Relaxed structures from a DFT study of Li on Ga's site next to O on N's site in GaN (P63mc)

They can include metastable forms and reference structures, such as a clean host or a free molecule. Learned potentials proposed many of the starting structures, and made any amorphous part.

A periodic cell (Ga149LiN149O, net moment 1 μB), relaxed in r2SCAN:
300
Lattice="15.919 0 0 -7.9595 13.7863 0 0 0 15.5531" pbc="T T T"
Ga 0.001 1.839 0
Ga 3.183 1.839 0
Ga 6.368 1.838 0
Ga 9.552 1.838 -0.001
Ga 12.736 1.838 0
Ga -1.59 4.596 -0.001
Ga 1.592 4.596 0
Ga 4.776 4.596 -0.001
Ga 7.961 4.592 0.002
Ga 11.146 4.592 -0.001
Ga -3.177 7.356 -0.002
Ga 0.001 7.354 0
Ga 3.183 7.354 0
Ga 6.365 7.356 0.002
Ga -4.77 10.115 -0.002
Ga -1.59 10.111 -0.001
Ga 1.592 10.111 0
Ga 4.775 10.111 -0.001
Ga 7.958 10.115 -0.001
Ga -6.367 12.869 -0.001
Ga -3.183 12.869 0
Ga 0 12.867 0
Ga 3.184 12.868 0
Ga 6.367 12.869 0
N 9.55 7.353 1.948
N 0 1.839 1.954
N 3.183 1.838 1.953
N 6.367 1.839 1.953
N 9.551 1.839 1.952
N 12.735 1.838 1.954
N -1.592 4.596 1.953
N 1.591 4.596 1.953
N 4.776 4.596 1.953
N 7.959 4.597 1.955
N 11.142 4.596 1.953
N -3.185 7.353 1.953
N 0 7.353 1.953
N 3.184 7.353 1.953
N 6.369 7.352 1.955
N -4.777 10.11 1.953
N -1.592 10.11 1.953
N 1.592 10.11 1.953
N 4.776 10.11 1.952
N 7.959 10.109 1.953
N -6.368 12.868 1.953
N -3.184 12.867 1.953
N 0 12.868 1.953
N 3.183 12.867 1.953
N 6.367 12.867 1.954
Ga 1.591 0.919 2.593
Ga 4.775 0.918 2.592
Ga 7.959 0.919 2.592
Ga 11.143 0.919 2.592
Ga 14.327 0.919 2.593
Ga -0.001 3.676 2.593
Ga 3.182 3.676 2.592
Ga 6.366 3.676 2.593
Ga 9.552 3.676 2.593
Ga 12.736 3.677 2.592
Ga -1.593 6.433 2.593
Ga 1.59 6.434 2.592
Ga 4.774 6.433 2.593
Ga 7.962 6.436 2.596
Ga 11.142 6.435 2.593
Ga -3.184 9.191 2.593
Ga -0.001 9.191 2.593
Ga 3.183 9.191 2.592
Ga 6.367 9.193 2.593
Ga 9.552 9.19 2.593
Ga -4.777 11.948 2.593
Ga -1.593 11.948 2.593
Ga 1.591 11.948 2.592
Ga 4.775 11.949 2.592
Ga 7.96 11.949 2.592
N 1.59 0.918 4.546
N 4.774 0.918 4.545
N 7.958 0.919 4.545
N 11.142 0.919 4.545
N 14.326 0.919 4.545
N -0.002 3.676 4.546
N 3.182 3.676 4.545
N 6.366 3.676 4.547
N 9.55 3.677 4.546
N 12.733 3.677 4.544
N -1.596 6.434 4.545
N 1.589 6.433 4.545
N 4.774 6.433 4.547
N 11.139 6.435 4.547
N -3.187 9.19 4.545
N -0.002 9.191 4.545
N 3.182 9.191 4.545
N 6.367 9.19 4.546
N 9.55 9.187 4.547
N -4.778 11.946 4.545
N -1.593 11.947 4.545
N 1.591 11.948 4.545
N 4.775 11.948 4.545
N 7.959 11.947 4.544
N 7.959 6.434 4.553
Ga -0.002 1.838 5.186
Ga 3.181 1.836 5.185
Ga 6.365 1.834 5.183
Ga 9.551 1.836 5.184
Ga 12.734 1.839 5.185
Ga -1.595 4.596 5.187
Ga 1.589 4.595 5.185
Ga 4.772 4.594 5.183
Ga 7.959 4.592 5.182
Ga 11.144 4.598 5.188
Ga -3.188 7.352 5.191
Ga -0.004 7.353 5.186
Ga 3.179 7.353 5.183
Ga 6.364 7.354 5.182
Ga 9.554 7.355 5.201
Ga -4.779 10.108 5.191
Ga -1.595 10.108 5.187
Ga 1.589 10.11 5.185
Ga 4.774 10.111 5.184
Ga 7.961 10.11 5.188
Ga -6.369 12.865 5.187
Ga -3.186 12.864 5.186
Ga -0.002 12.866 5.185
Ga 3.183 12.867 5.184
Ga 6.367 12.867 5.185
N -0.002 1.838 7.138
N 3.182 1.837 7.137
N 6.365 1.836 7.137
N 9.549 1.837 7.138
N 12.734 1.837 7.136
N -1.595 4.596 7.139
N 1.589 4.595 7.137
N 4.772 4.594 7.137
N 7.955 4.591 7.146
N 11.141 4.594 7.134
N -3.19 7.353 7.138
N -0.004 7.353 7.137
N 3.18 7.353 7.137
N 6.362 7.352 7.146
N -4.779 10.105 7.138
N -1.594 10.109 7.138
N 1.59 10.109 7.138
N 4.773 10.109 7.138
N 7.956 10.109 7.134
N -6.369 12.865 7.139
N -3.186 12.865 7.137
N -0.002 12.867 7.138
N 3.182 12.867 7.137
N 6.366 12.867 7.136
N 9.543 7.348 7.162
Ga 7.952 6.43 7.726
Ga 1.589 0.916 7.778
Ga 4.772 0.914 7.776
Ga 7.958 0.917 7.776
Ga 11.144 0.919 7.776
Ga 14.325 0.918 7.777
Ga -0.005 3.676 7.778
Ga 3.177 3.673 7.776
Ga 6.359 3.67 7.773
Ga 9.559 3.675 7.773
Ga 12.732 3.677 7.783
Ga -1.6 6.436 7.785
Ga 1.585 6.433 7.776
Ga 4.765 6.43 7.773
Ga 11.144 6.43 7.825
Ga -3.189 9.188 7.784
Ga -0.004 9.19 7.778
Ga 3.181 9.192 7.776
Ga 6.37 9.199 7.773
Ga 9.548 9.194 7.825
Ga -4.778 11.941 7.785
Ga -1.595 11.946 7.778
Ga 1.59 11.948 7.776
Ga 4.775 11.95 7.776
Ga 7.958 11.946 7.783
N 1.591 0.92 9.73
N 4.776 0.922 9.729
N 7.96 0.921 9.73
N 11.141 0.919 9.729
N 14.326 0.919 9.729
N 0 3.676 9.73
N 3.181 3.675 9.729
N 6.36 3.674 9.727
N 9.548 3.686 9.727
N 12.741 3.657 9.732
N -1.58 6.436 9.734
N 1.594 6.433 9.729
N 4.77 6.429 9.727
O 7.845 6.368 9.685
N 11.192 6.392 9.732
N -3.183 9.192 9.734
N 0.002 9.193 9.731
N 3.185 9.191 9.73
N 6.374 9.184 9.727
N 9.54 9.254 9.732
N -1.59 11.949 9.731
N 1.592 11.949 9.729
N 4.774 11.947 9.729
N -4.768 11.958 9.734
N 7.946 11.964 9.732
Li 9.538 7.345 10.222
Ga -0.002 1.837 10.367
Ga 3.181 1.835 10.368
Ga 6.364 1.83 10.368
Ga 9.553 1.839 10.367
Ga 12.737 1.835 10.37
Ga 7.955 4.548 10.369
Ga -1.597 4.599 10.364
Ga 1.587 4.595 10.368
Ga 4.767 4.591 10.369
Ga 11.156 4.617 10.364
Ga -3.212 7.342 10.36
Ga -0.002 7.354 10.368
Ga 3.175 7.354 10.368
Ga 6.324 7.373 10.369
Ga -4.8 10.092 10.36
Ga -1.598 10.107 10.368
Ga 1.59 10.111 10.368
Ga 4.777 10.112 10.367
Ga 7.984 10.111 10.364
Ga -6.368 12.862 10.364
Ga -3.184 12.866 10.368
Ga 0 12.866 10.368
Ga 3.182 12.867 10.368
Ga 6.366 12.871 10.37
N 0 1.839 12.322
N 3.185 1.839 12.322
N 6.369 1.841 12.321
N 9.551 1.842 12.321
N 12.736 1.835 12.324
N -1.59 4.595 12.322
N 1.593 4.596 12.322
N 4.775 4.596 12.321
N 7.958 4.601 12.305
N 11.15 4.587 12.325
N 6.371 7.349 12.305
N -3.171 7.356 12.324
N 0.007 7.355 12.323
N 3.186 7.354 12.321
N -4.767 10.12 12.324
N -1.589 10.112 12.323
N 1.594 10.111 12.322
N 4.778 10.108 12.32
N 7.955 10.12 12.325
N -6.367 12.869 12.322
N -3.179 12.873 12.323
N 0.002 12.869 12.322
N 3.183 12.867 12.322
N 6.364 12.87 12.324
N 9.559 7.357 12.486
Ga 11.172 6.424 12.946
Ga 9.557 9.221 12.946
Ga 1.591 0.919 12.959
Ga 4.776 0.92 12.961
Ga 7.961 0.919 12.96
Ga 11.144 0.919 12.96
Ga 14.327 0.92 12.962
Ga -0.001 3.677 12.959
Ga 3.181 3.675 12.961
Ga 6.364 3.675 12.96
Ga 9.56 3.679 12.957
Ga 12.74 3.672 12.96
Ga -1.586 6.435 12.957
Ga 1.593 6.434 12.961
Ga 4.772 6.432 12.96
Ga 7.947 6.427 12.954
Ga -3.183 9.192 12.957
Ga 0.001 9.192 12.96
Ga 3.184 9.193 12.96
Ga 6.374 9.197 12.957
Ga -1.591 11.949 12.96
Ga 1.592 11.949 12.961
Ga 4.776 11.949 12.96
Ga -4.772 11.953 12.957
Ga 7.958 11.955 12.96
N 1.592 0.921 14.914
N 4.777 0.922 14.915
N 7.96 0.92 14.914
N 11.143 0.92 14.914
N 14.328 0.92 14.916
N 0.001 3.677 14.914
N 3.185 3.678 14.914
N 6.37 3.678 14.911
N 9.55 3.678 14.911
N 12.737 3.675 14.915
N -1.588 6.434 14.914
N 1.594 6.434 14.915
N 4.778 6.435 14.911
N 7.956 6.432 14.915
N 11.15 6.432 14.918
N -3.182 9.193 14.915
N 0.002 9.192 14.915
N 3.184 9.191 14.914
N 6.368 9.189 14.911
N 9.553 9.198 14.918
N -1.591 11.95 14.915
N 1.592 11.949 14.914
N 4.776 11.948 14.914
N -4.774 11.952 14.914
N 7.959 11.951 14.915
Ga 9.556 7.356 15.544

A periodic cell (Ga149LiN149O, charge -1), relaxed in r2SCAN:
300
Lattice="15.919 0 0 -7.9595 13.7863 0 0 0 15.5531" pbc="T T T"
Ga -0.001 1.839 -0.001
Ga 3.182 1.838 0
Ga 6.367 1.839 0
Ga 12.735 1.84 -0.001
Ga 1.59 4.596 0
Ga 4.776 4.596 0
Ga 7.958 4.599 0.003
Ga 3.183 7.353 0
Ga 6.369 7.351 0.003
Ga 1.59 10.11 0
Ga -0.002 12.867 -0.001
Ga 3.183 12.868 0
Ga 6.368 12.867 -0.001
N 9.549 7.352 1.943
N -0.001 1.839 1.954
N 3.183 1.839 1.955
N 6.366 1.839 1.955
N 9.55 1.838 1.953
N 12.734 1.838 1.953
N -1.592 4.595 1.951
N 1.591 4.596 1.954
N 4.774 4.596 1.955
N 7.957 4.593 1.959
N 11.142 4.593 1.954
N -3.183 7.354 1.952
N 0 7.353 1.952
N 3.183 7.353 1.955
N 6.364 7.353 1.959
N -4.775 10.112 1.952
N -1.591 10.111 1.951
N 1.591 10.11 1.954
N 4.774 10.11 1.953
N 7.956 10.111 1.953
N -6.369 12.868 1.952
N -3.184 12.868 1.953
N -0.001 12.868 1.954
N 3.183 12.867 1.954
N 6.366 12.868 1.953
Ga 1.59 0.918 2.593
Ga 4.774 0.918 2.593
Ga 7.959 0.92 2.592
Ga 11.143 0.92 2.592
Ga 14.326 0.919 2.592
Ga -0.003 3.677 2.593
Ga 3.182 3.676 2.593
Ga 6.367 3.677 2.595
Ga 9.552 3.677 2.592
Ga 12.734 3.678 2.591
Ga -1.595 6.435 2.591
Ga 1.589 6.434 2.593
Ga 4.775 6.435 2.594
Ga 7.963 6.437 2.589
Ga 11.139 6.437 2.585
Ga -3.185 9.191 2.588
Ga -0.003 9.191 2.592
Ga 3.183 9.192 2.592
Ga 6.367 9.192 2.592
Ga 9.551 9.187 2.585
Ga -4.777 11.946 2.591
Ga -1.594 11.947 2.592
Ga 1.591 11.948 2.593
Ga 4.775 11.948 2.592
Ga 7.959 11.947 2.59
N 1.59 0.919 4.546
N 4.774 0.919 4.546
N 7.958 0.919 4.546
N 11.142 0.919 4.545
N 14.326 0.919 4.545
N -0.002 3.676 4.546
N 3.182 3.676 4.547
N 6.365 3.676 4.55
N 9.549 3.675 4.545
N 12.735 3.676 4.542
N -1.592 6.433 4.542
N 1.59 6.434 4.546
N 4.774 6.434 4.549
N 7.959 6.434 4.548
N 11.141 6.435 4.539
N -3.183 9.192 4.538
N -0.001 9.191 4.545
N 3.182 9.191 4.546
N 6.365 9.191 4.545
N 9.551 9.189 4.539
N -4.777 11.95 4.542
N -1.593 11.949 4.545
N 1.591 11.948 4.546
N 4.775 11.948 4.545
N 7.959 11.949 4.542
Ga -0.002 1.838 5.187
Ga 3.181 1.837 5.186
Ga 6.366 1.837 5.186
Ga 9.551 1.839 5.186
Ga 12.735 1.841 5.186
Ga -1.596 4.598 5.188
Ga 1.589 4.596 5.186
Ga 4.773 4.595 5.187
Ga 7.96 4.596 5.183
Ga 11.143 4.6 5.185
Ga -3.187 7.354 5.185
Ga -0.005 7.353 5.187
Ga 3.181 7.354 5.186
Ga 6.367 7.355 5.182
Ga 9.556 7.356 5.195
Ga -4.777 10.108 5.185
Ga -1.596 10.108 5.186
Ga 1.589 10.11 5.186
Ga 4.776 10.111 5.186
Ga 7.963 10.109 5.185
Ga -6.368 12.864 5.188
Ga -3.187 12.865 5.187
Ga -0.002 12.867 5.186
Ga 3.184 12.868 5.186
Ga 6.369 12.867 5.186
N -0.001 1.838 7.139
N 3.182 1.838 7.139
N 6.366 1.838 7.139
N 9.549 1.838 7.139
N 12.735 1.838 7.137
N -1.595 4.597 7.139
N 1.59 4.596 7.139
N 4.773 4.595 7.14
N 7.957 4.595 7.145
N 11.142 4.591 7.125
N -3.183 7.357 7.125
N -0.001 7.353 7.137
N 3.182 7.353 7.139
N 6.365 7.352 7.145
N 9.547 7.351 7.149
N -4.773 10.11 7.125
N -1.591 10.111 7.137
N 1.591 10.11 7.139
N 4.774 10.11 7.139
N 7.954 10.112 7.125
N -6.368 12.865 7.139
N -3.185 12.867 7.137
N -0.001 12.868 7.139
N 3.183 12.868 7.138
N 6.366 12.868 7.137
Ga 7.964 6.437 7.736
Ga 1.589 0.914 7.78
Ga 4.773 0.915 7.779
Ga 7.959 0.919 7.779
Ga 11.144 0.921 7.778
Ga 14.325 0.919 7.78
Ga -0.006 3.678 7.78
Ga 3.179 3.675 7.779
Ga 6.364 3.675 7.778
Ga 9.561 3.68 7.774
Ga 12.728 3.681 7.785
Ga -1.603 6.439 7.786
Ga 1.587 6.435 7.779
Ga 4.772 6.433 7.778
Ga 11.148 6.433 7.824
Ga -3.191 9.188 7.781
Ga -0.004 9.191 7.779
Ga 3.183 9.192 7.779
Ga 6.375 9.199 7.774
Ga 9.553 9.197 7.824
Ga -4.777 11.937 7.786
Ga -1.595 11.946 7.779
Ga 1.591 11.948 7.778
Ga 4.777 11.949 7.778
Ga 7.959 11.941 7.785
N 1.59 0.92 9.732
N 4.777 0.923 9.731
N 7.96 0.922 9.732
N 11.141 0.919 9.731
N 14.325 0.918 9.731
N -0.001 3.676 9.731
N 3.182 3.676 9.731
N 6.362 3.675 9.73
N 9.547 3.688 9.726
N 12.739 3.657 9.732
N -1.577 6.438 9.733
N 1.595 6.434 9.731
N 4.771 6.431 9.73
O 7.832 6.361 9.677
N 11.198 6.393 9.707
N -3.182 9.193 9.728
N 0.003 9.194 9.732
N 3.185 9.192 9.732
N 6.374 9.183 9.726
N 9.543 9.26 9.707
N 1.592 11.949 9.731
N 4.774 11.947 9.731
N -4.765 11.961 9.733
N -1.589 11.95 9.732
N 7.945 11.963 9.732
Ga -0.003 1.837 10.368
Ga 3.181 1.835 10.369
Ga 6.365 1.834 10.371
Ga 9.554 1.846 10.369
Ga 12.736 1.839 10.372
Ga -1.601 4.602 10.363
Ga 1.587 4.596 10.369
Ga 4.77 4.593 10.372
Ga 7.959 4.56 10.378
Ga 11.151 4.636 10.364
Ga -3.224 7.338 10.357
Ga -0.004 7.353 10.37
Ga 3.178 7.354 10.371
Ga 6.336 7.372 10.378
Li 9.581 7.371 10.369
Ga -4.809 10.084 10.357
Ga -1.603 10.104 10.367
Ga 1.59 10.111 10.37
Ga 4.783 10.11 10.369
Ga 7.998 10.098 10.364
Ga -6.368 12.857 10.363
Ga -3.186 12.865 10.37
Ga -0.001 12.867 10.37
Ga 3.183 12.868 10.37
Ga 6.369 12.869 10.372
N -0.001 1.839 12.323
N 3.183 1.839 12.323
N 6.367 1.841 12.324
N 9.549 1.841 12.322
N 12.735 1.836 12.326
N -1.592 4.595 12.321
N 1.591 4.596 12.323
N 4.773 4.595 12.324
N 7.954 4.603 12.311
N 11.146 4.591 12.324
N 6.37 7.346 12.311
N -3.181 7.353 12.322
N 0.003 7.353 12.325
N 3.185 7.352 12.324
N -4.775 10.114 12.322
N -1.591 10.111 12.323
N 1.593 10.111 12.324
N 4.777 10.108 12.322
N 7.956 10.116 12.324
N -6.369 12.869 12.321
N -3.182 12.871 12.325
N 0 12.869 12.324
N 3.183 12.868 12.324
N 6.365 12.869 12.326
N 9.543 7.349 12.385
Ga 11.111 6.454 12.933
Ga 9.552 9.154 12.933
Ga 1.59 0.916 12.959
Ga 4.775 0.918 12.962
Ga 7.96 0.921 12.961
Ga 11.143 0.922 12.96
Ga 14.326 0.919 12.962
Ga -0.005 3.678 12.958
Ga 3.181 3.676 12.962
Ga 6.369 3.681 12.961
Ga 9.557 3.688 12.955
Ga 12.73 3.682 12.957
Ga -1.602 6.438 12.954
Ga 1.59 6.435 12.962
Ga 4.78 6.433 12.961
Ga 7.996 6.455 12.955
Ga -3.193 9.186 12.95
Ga -0.004 9.191 12.959
Ga 3.185 9.192 12.961
Ga 6.38 9.192 12.955
Ga -4.778 11.939 12.954
Ga -1.594 11.946 12.959
Ga 1.591 11.949 12.961
Ga 4.777 11.948 12.96
Ga 7.961 11.942 12.957
N 1.591 0.92 14.914
N 4.775 0.921 14.916
N 7.958 0.92 14.915
N 11.141 0.919 14.915
N 14.326 0.92 14.917
N 0 3.676 14.914
N 3.183 3.677 14.916
N 6.366 3.675 14.914
N 9.547 3.678 14.913
N 12.736 3.674 14.915
N -1.589 6.433 14.913
N 1.592 6.434 14.916
N 4.773 6.434 14.915
N 7.945 6.426 14.927
N 11.152 6.428 14.92
N -3.183 9.192 14.912
N 0 9.192 14.915
N 3.183 9.191 14.915
N 6.366 9.188 14.913
N 9.55 9.203 14.92
N -1.592 11.949 14.914
N 1.591 11.949 14.915
N 4.774 11.948 14.915
N -4.775 11.952 14.913
N 7.957 11.951 14.915
Ga -1.594 4.597 15.549
Ga 11.144 4.602 15.548
Ga -3.188 7.351 15.546
Ga 9.553 7.354 15.525
Ga -4.78 10.109 15.546
Ga -1.596 10.108 15.549
Ga 7.964 10.108 15.548
Ga -6.368 12.866 15.549
Ga 9.55 1.842 15.551
Ga -0.003 7.353 15.55
Ga 4.778 10.108 15.551
Ga -3.186 12.866 15.55

A periodic cell (Ga149LiN149O, charge +1, net moment 2 μB), relaxed in HSEsol:
300
Lattice="15.8109 0 0 -7.9054 13.6926 0 0 0 15.4283" pbc="T T T"
Ga -1.584 4.571 0.041
Ga 11.071 4.564 0.003
Ga -3.159 7.3 0.003
O 0.009 1.692 1.899
N 3.145 1.818 1.935
N 6.319 1.825 1.937
N 9.488 1.826 1.937
N 12.666 1.829 1.937
N -1.599 4.588 1.95
N 4.738 4.563 1.936
N 7.901 4.563 1.936
N 11.065 4.56 1.941
N 1.729 4.657 1.886
N -3.164 7.311 1.941
N -0.007 7.317 1.939
N 3.165 7.311 1.936
N 6.321 7.297 1.937
N 9.485 7.298 1.938
N -4.746 10.037 1.936
N -1.585 10.048 1.937
N 1.579 10.047 1.938
N 4.744 10.038 1.935
N 7.904 10.031 1.936
N -6.327 12.76 1.933
N -3.167 12.778 1.936
N -0.001 12.783 1.937
N 3.165 12.783 1.938
N 6.327 12.766 1.933
Li -0.04 3.52 2.436
Ga 1.622 0.858 2.576
Ga 4.749 0.903 2.571
Ga 7.907 0.913 2.57
Ga 11.067 0.916 2.569
Ga 14.186 0.87 2.572
Ga 3.191 3.619 2.598
Ga 6.331 3.646 2.573
Ga 9.487 3.651 2.572
Ga 12.672 3.667 2.573
Ga -1.582 6.376 2.569
Ga 1.566 6.443 2.586
Ga 4.741 6.393 2.573
Ga 7.906 6.388 2.57
Ga 11.072 6.389 2.568
Ga -3.162 9.129 2.57
Ga -0.007 9.141 2.571
Ga 3.159 9.141 2.571
Ga 6.322 9.122 2.57
Ga 9.487 9.121 2.57
Ga 7.904 11.847 2.571
Ga -4.737 11.851 2.57
Ga -1.58 11.869 2.57
Ga 1.579 11.872 2.569
Ga 4.735 11.858 2.569
N 1.575 0.91 4.494
N 4.737 0.914 4.508
N 7.904 0.915 4.508
N 11.071 0.915 4.507
N 14.234 0.912 4.491
N 3.167 3.647 4.518
N 6.323 3.65 4.509
N 9.482 3.651 4.509
N 12.641 3.652 4.514
N -1.586 6.406 4.514
N 1.58 6.407 4.513
N 4.739 6.39 4.51
N 7.903 6.389 4.509
N 11.066 6.391 4.51
N -3.164 9.136 4.51
N -0.001 9.135 4.51
N 3.161 9.135 4.508
N 6.322 9.128 4.508
N 9.485 9.128 4.509
N -4.744 11.868 4.508
N -1.582 11.871 4.508
N 1.581 11.872 4.508
N 4.742 11.869 4.507
N 7.904 11.864 4.508
N -0.002 3.659 4.7
Ga 6.324 1.825 5.144
Ga 9.485 1.826 5.143
Ga 12.644 1.831 5.144
Ga -1.628 4.6 5.148
Ga 4.755 4.569 5.15
Ga 7.905 4.565 5.144
Ga 11.057 4.568 5.143
Ga -3.17 7.314 5.143
Ga 3.169 7.317 5.147
Ga 6.325 7.303 5.143
Ga 9.485 7.302 5.142
Ga -4.746 10.04 5.143
Ga -1.584 10.046 5.143
Ga 1.579 10.047 5.143
Ga 4.744 10.043 5.143
Ga 7.904 10.035 5.143
Ga -6.325 12.765 5.145
Ga -3.162 12.778 5.144
Ga -0.001 12.782 5.142
Ga 3.16 12.782 5.142
Ga 6.322 12.768 5.143
Ga -0.003 1.779 5.152
Ga 3.163 1.821 5.153
Ga 1.625 4.602 5.15
Ga -0.009 7.315 5.15
N -0.001 1.825 7.084
N 3.158 1.824 7.084
N 6.322 1.826 7.081
N 9.486 1.826 7.08
N 12.651 1.826 7.08
N -1.587 4.569 7.089
N 1.582 4.569 7.086
N 4.742 4.564 7.084
N 7.903 4.564 7.081
N 11.065 4.565 7.082
N -3.166 7.306 7.082
N -0.002 7.306 7.086
N 3.162 7.305 7.083
N 6.323 7.303 7.08
N 9.484 7.303 7.08
N -4.746 10.043 7.081
N -1.583 10.044 7.081
N 1.58 10.044 7.081
N 4.743 10.043 7.081
N 7.904 10.042 7.081
N -6.326 12.782 7.079
N -3.165 12.781 7.081
N -0.001 12.781 7.08
N 3.162 12.782 7.08
N 6.324 12.783 7.078
Ga 1.584 0.908 7.723
Ga 4.745 0.911 7.716
Ga 7.905 0.913 7.714
Ga 11.065 0.913 7.714
Ga 14.222 0.91 7.722
Ga 3.166 3.649 7.72
Ga -0.004 3.657 7.716
Ga 6.326 3.651 7.716
Ga 9.484 3.652 7.715
Ga 12.64 3.651 7.718
Ga -1.586 6.401 7.719
Ga 1.579 6.402 7.72
Ga 4.743 6.392 7.716
Ga 7.905 6.39 7.714
Ga 11.065 6.391 7.715
Ga -3.164 9.131 7.715
Ga -0.002 9.135 7.715
Ga 3.161 9.133 7.715
Ga 6.323 9.128 7.714
Ga 9.485 9.127 7.714
Ga -4.743 11.866 7.715
Ga -1.581 11.868 7.714
Ga 1.58 11.869 7.714
Ga 4.741 11.867 7.714
Ga 7.904 11.865 7.715
N 1.578 0.913 9.658
N 4.742 0.913 9.653
N 7.905 0.914 9.652
N 11.068 0.914 9.653
N 14.23 0.914 9.657
N -0.001 3.65 9.654
N 3.16 3.651 9.657
N 6.324 3.651 9.654
N 9.486 3.652 9.653
N 12.649 3.651 9.656
N -1.582 6.389 9.656
N 1.579 6.389 9.657
N 4.742 6.39 9.653
N 7.904 6.389 9.653
N 11.067 6.389 9.653
N -3.163 9.129 9.653
N -0.001 9.13 9.653
N 3.161 9.13 9.652
N 6.323 9.128 9.652
N 9.486 9.128 9.652
N -4.745 11.867 9.653
N -1.582 11.868 9.652
N 1.581 11.869 9.652
N 4.743 11.868 9.652
N 7.904 11.867 9.653
Ga -0.001 1.826 10.291
Ga 3.163 1.824 10.286
Ga 6.325 1.826 10.285
Ga 9.486 1.826 10.285
Ga 12.646 1.827 10.288
Ga -1.583 4.565 10.288
Ga 1.579 4.565 10.289
Ga 4.745 4.566 10.284
Ga 7.906 4.565 10.285
Ga 11.066 4.565 10.287
Ga -3.165 7.304 10.287
Ga -0.003 7.307 10.285
Ga 3.163 7.305 10.284
Ga 6.325 7.302 10.284
Ga 9.486 7.302 10.285
Ga -4.744 10.039 10.284
Ga -1.583 10.042 10.285
Ga 1.58 10.043 10.284
Ga 4.743 10.041 10.284
Ga 7.905 10.038 10.283
Ga -6.325 12.775 10.286
Ga -3.162 12.779 10.284
Ga -0.001 12.781 10.284
Ga 3.161 12.78 10.284
Ga 6.323 12.777 10.286
N 0 1.824 12.237
N 3.162 1.822 12.226
N 6.324 1.825 12.224
N 9.487 1.826 12.224
N 12.65 1.826 12.229
N -1.578 4.562 12.23
N 1.578 4.563 12.232
N 4.744 4.564 12.224
N 7.906 4.563 12.225
N 11.07 4.563 12.226
N -3.161 7.3 12.225
N -0.003 7.304 12.223
N 3.163 7.303 12.223
N 6.324 7.301 12.224
N 9.487 7.3 12.224
N -4.743 10.038 12.223
N -1.582 10.042 12.223
N 1.58 10.042 12.223
N 4.743 10.04 12.223
N 7.905 10.038 12.223
N -6.324 12.776 12.226
N -3.163 12.779 12.224
N 0 12.78 12.223
N 3.162 12.78 12.224
N 6.324 12.778 12.226
Ga 3.166 3.65 12.846
Ga 1.579 6.398 12.846
Ga 1.585 0.906 12.85
Ga 4.747 0.909 12.853
Ga 7.906 0.912 12.854
Ga 11.065 0.912 12.855
Ga 14.224 0.907 12.852
Ga -0.004 3.652 12.861
Ga 6.327 3.651 12.854
Ga 9.488 3.651 12.856
Ga 12.65 3.654 12.861
Ga -1.582 6.39 12.86
Ga 4.743 6.391 12.853
Ga 7.906 6.389 12.855
Ga 11.068 6.389 12.858
Ga -3.161 9.126 12.855
Ga -0.001 9.131 12.855
Ga 3.161 9.13 12.853
Ga 6.324 9.126 12.853
Ga 9.487 9.125 12.854
Ga -4.74 11.861 12.853
Ga -1.58 11.866 12.854
Ga 1.58 11.868 12.854
Ga 4.74 11.864 12.853
Ga 7.905 11.86 12.853
N 1.585 0.903 14.805
N 4.743 0.911 14.796
N 7.906 0.914 14.795
N 11.069 0.913 14.796
N 14.228 0.906 14.806
N 0.001 3.637 14.827
N 3.165 3.646 14.789
N 6.324 3.65 14.795
N 9.489 3.651 14.796
N 12.656 3.651 14.799
N -1.576 6.387 14.796
N 1.578 6.397 14.787
N 4.74 6.388 14.795
N 7.905 6.388 14.795
N 11.07 6.388 14.797
N -3.16 9.125 14.794
N 0 9.131 14.794
N 3.16 9.129 14.794
N 6.322 9.125 14.794
N 9.487 9.124 14.794
N -4.741 11.861 14.793
N -1.581 11.868 14.794
N 1.581 11.869 14.794
N 4.741 11.864 14.794
N 7.905 11.86 14.794
Ga 0.001 1.803 15.37
Ga 3.169 1.823 15.417
Ga 6.327 1.825 15.424
Ga 9.486 1.827 15.425
Ga 12.643 1.831 15.424
Ga 1.585 4.572 15.382
Ga 4.746 4.565 15.419
Ga 7.908 4.564 15.424
Ga -0.005 7.309 15.426
Ga 3.161 7.306 15.421
Ga 6.325 7.3 15.424
Ga 9.488 7.298 15.426
Ga -4.741 10.033 15.424
Ga -1.583 10.042 15.425
Ga 1.579 10.044 15.425
Ga 4.742 10.037 15.422
Ga 7.906 10.031 15.424
Ga -6.322 12.76 15.42
Ga -3.161 12.775 15.424
Ga 0 12.78 15.425
Ga 3.161 12.78 15.425
Ga 6.322 12.763 15.42
